Relaxed crystal structures

Sc5Rh2 (C2/c), relaxed in r2SCAN:
{"group": "C2/c", "cell": {"a": 14.726, "b": 6.079, "c": 6.641, "beta": 96.7}, "sites": [["Sc", "4e", 0, 0.0712, 0.25], ["Sc", "8f", 0.0926, 0.3719, 0.92], ["Sc", "8f", 0.222, 0.0608, 0.3135], ["Rh", "8f", 0.1103, 0.2192, 0.5659]]}

Rh4Ga2Al3 (I4/mmm), relaxed in r2SCAN:
{"group": "I4/mmm", "cell": {"a": 3.038, "c": 26.533}, "sites": [["Al", "2a", 0, 0, 0], ["Al", "4e", 0, 0, 0.1107], ["Ga", "4e", 0, 0, 0.219], ["Rh", "4e", 0, 0, 0.4446], ["Rh", "4e", 0, 0, 0.3331]]}

Rh4Al3Sn2 (I4/mmm), relaxed in r2SCAN:
{"group": "I4/mmm", "cell": {"a": 3.015, "c": 30.768}, "sites": [["Al", "2a", 0, 0, 0], ["Al", "4e", 0, 0, 0.097], ["Sn", "4e", 0, 0, 0.2038], ["Rh", "4e", 0, 0, 0.4521], ["Rh", "4e", 0, 0, 0.3567]]}

Ru2Rh2Al3Sn2 (I4/mmm), relaxed in r2SCAN:
{"group": "I4/mmm", "cell": {"a": 3.022, "c": 30.912}, "sites": [["Al", "2a", 0, 0, 0], ["Al", "4e", 0, 0, 0.0971], ["Sn", "4e", 0, 0, 0.1998], ["Rh", "4e", 0, 0, 0.4528], ["Ru", "4e", 0, 0, 0.3573]]}

Hf3Rh2Bi2 (I4/mmm), relaxed in r2SCAN:
{"group": "I4/mmm", "cell": {"a": 3.239, "c": 30.113}, "sites": [["Hf", "2a", 0, 0, 0], ["Hf", "4e", 0, 0, 0.1083], ["Rh", "4e", 0, 0, 0.447], ["Bi", "4e", 0, 0, 0.3151]]}

Hf3Rh2Pb2 (I4/mmm), relaxed in r2SCAN:
{"group": "I4/mmm", "cell": {"a": 3.258, "c": 28.292}, "sites": [["Hf", "2a", 0, 0, 0], ["Hf", "4e", 0, 0, 0.1138], ["Rh", "4e", 0, 0, 0.4435], ["Pb", "4e", 0, 0, 0.3045]]}

Ti3Rh2Au2 (I4/mmm), relaxed in r2SCAN:
{"group": "I4/mmm", "cell": {"a": 2.955, "c": 25.374}, "sites": [["Ti", "2a", 0, 0, 0], ["Ti", "4e", 0, 0, 0.1335], ["Rh", "4e", 0, 0, 0.4379], ["Au", "4e", 0, 0, 0.2923]]}

Sc3Rh2Au2 (I4/mmm), relaxed in r2SCAN:
{"group": "I4/mmm", "cell": {"a": 3.339, "c": 21.845}, "sites": [["Sc", "2a", 0, 0, 0], ["Sc", "4e", 0, 0, 0.1428], ["Rh", "4e", 0, 0, 0.429], ["Au", "4e", 0, 0, 0.289]]}

Ti3Rh2AgAu (Cmmm), relaxed in r2SCAN:
{"group": "Cmmm", "cell": {"a": 25.649, "b": 4.161, "c": 4.156}, "sites": [["Ti", "2a", 0, 0, 0], ["Ti", "2c", 0.5, 0, 0.5], ["Ti", "4g", 0.1324, 0, 0], ["Ti", "4h", 0.3678, 0, 0.5], ["Rh", "4g", 0.4383, 0, 0], ["Rh", "4h", 0.0626, 0, 0.5], ["Au", "4g", 0.2938, 0, 0], ["Ag", "4h", 0.2121, 0, 0.5]]}

Ti6Rh4Au3 (I4/mmm), relaxed in r2SCAN:
{"group": "I4/mmm", "cell": {"a": 2.955, "c": 46.713}, "sites": [["Au", "2a", 0, 0, 0], ["Au", "4e", 0, 0, 0.2271], ["Ti", "4e", 0, 0, 0.4579], ["Ti", "4e", 0, 0, 0.3856], ["Ti", "4e", 0, 0, 0.3132], ["Rh", "4e", 0, 0, 0.0803], ["Rh", "4e", 0, 0, 0.1481]]}

Ti2NbRh2Au2 (I4/mmm), relaxed in r2SCAN:
{"group": "I4/mmm", "cell": {"a": 2.889, "c": 26.82}, "sites": [["Nb", "2a", 0, 0, 0], ["Ti", "4e", 0, 0, 0.1357], ["Rh", "4e", 0, 0, 0.4271], ["Au", "4e", 0, 0, 0.2913]]}

Rh3Au2Al4 (I4/mmm), relaxed in r2SCAN:
{"group": "I4/mmm", "cell": {"a": 2.962, "c": 29.337}, "sites": [["Rh", "2a", 0, 0, 0], ["Rh", "4e", 0, 0, 0.1035], ["Al", "4e", 0, 0, 0.4484], ["Al", "4e", 0, 0, 0.3452], ["Au", "4e", 0, 0, 0.2127]]}

Ti12Rh8Au5 (I4/mmm), relaxed in r2SCAN:
{"group": "I4/mmm", "cell": {"a": 2.955, "c": 89.407}, "sites": [["Au", "2a", 0, 0, 0], ["Au", "4e", 0, 0, 0.1194], ["Au", "4e", 0, 0, 0.238], ["Rh", "4e", 0, 0, 0.0419], ["Rh", "4e", 0, 0, 0.0775], ["Rh", "4e", 0, 0, 0.1614], ["Rh", "4e", 0, 0, 0.1968], ["Ti", "4e", 0, 0, 0.478], ["Ti", "4e", 0, 0, 0.4403], ["Ti", "4e", 0, 0, 0.4025], ["Ti", "4e", 0, 0, 0.3586], ["Ti", "4e", 0, 0, 0.3209], ["Ti", "4e", 0, 0, 0.283]]}

RhGe (Pnma), relaxed in revTPSS:
{"group": "Pnma", "cell": {"a": 5.7, "b": 3.166, "c": 6.519}, "sites": [["Rh", "4c", 0.0043, 0.25, 0.2008], ["Ge", "4c", 0.1904, 0.25, 0.558]]}

Rh3Cu2Al4 (I4/mmm), relaxed in revTPSS:
{"group": "I4/mmm", "cell": {"a": 2.99, "c": 25.806}, "sites": [["Rh", "2a", 0, 0, 0], ["Rh", "4e", 0, 0, 0.115], ["Al", "4e", 0, 0, 0.4425], ["Al", "4e", 0, 0, 0.328], ["Cu", "4e", 0, 0, 0.2247]]}

RhPtGe2 (Pmn21), relaxed in revTPSS:
{"group": "Pmn2_1", "cell": {"a": 3.6, "b": 5.544, "c": 6.181}, "sites": [["Rh", "2a", 0, 0.7542, 0.197], ["Pt", "2a", 0, 0.2566, 0.3067], ["Ge", "2a", 0, 0.9368, 0.5821], ["Ge", "2a", 0, 0.4318, 0.9178]]}

RhIrGe2 (Pmn21), relaxed in revTPSS:
{"group": "Pmn2_1", "cell": {"a": 3.221, "b": 5.699, "c": 6.492}, "sites": [["Rh", "2a", 0, 0.7535, 0.199], ["Ir", "2a", 0, 0.2548, 0.2946], ["Ge", "2a", 0, 0.9417, 0.5568], ["Ge", "2a", 0, 0.4384, 0.9363]]}

Rh3PtGe4 (Pm), relaxed in revTPSS:
{"group": "Pm", "cell": {"a": 5.602, "b": 3.406, "c": 6.339, "beta": 89.74}, "sites": [["Rh", "1a", 0.005, 0, 0.197], ["Pt", "1a", 0.5064, 0, 0.3001], ["Rh", "1b", 0.4967, 0.5, 0.6984], ["Rh", "1b", 0.9959, 0.5, 0.7997], ["Ge", "1a", 0.1869, 0, 0.5732], ["Ge", "1a", 0.6935, 0, 0.9221], ["Ge", "1b", 0.3097, 0.5, 0.0641], ["Ge", "1b", 0.8222, 0.5, 0.4322]]}

Rh2Pt2AlGe3 (Pm), relaxed in r2SCAN:
{"group": "Pm", "cell": {"a": 5.606, "b": 3.498, "c": 6.365, "beta": 90.13}, "sites": [["Rh", "1a", 0.004, 0, 0.197], ["Rh", "1b", 0.5077, 0.5, 0.7023], ["Pt", "1a", 0.5065, 0, 0.2978], ["Pt", "1b", 1.0057, 0.5, 0.7934], ["Al", "1a", 0.1934, 0, 0.5696], ["Ge", "1a", 0.691, 0, 0.9207], ["Ge", "1b", 0.3132, 0.5, 0.0715], ["Ge", "1b", 0.8253, 0.5, 0.4253]]}

Rh2PtGe3 (Pnma), relaxed in r2SCAN:
{"group": "Pnma", "cell": {"a": 16.753, "b": 3.515, "c": 6.326}, "sites": [["Rh", "4c", 0.0009, 0.25, 0.2023], ["Rh", "4c", 0.3329, 0.25, 0.2045], ["Pt", "4c", 0.6665, 0.25, 0.1985], ["Ge", "4c", 0.0611, 0.25, 0.5798], ["Ge", "4c", 0.3985, 0.25, 0.5699], ["Ge", "4c", 0.729, 0.25, 0.5748]]}
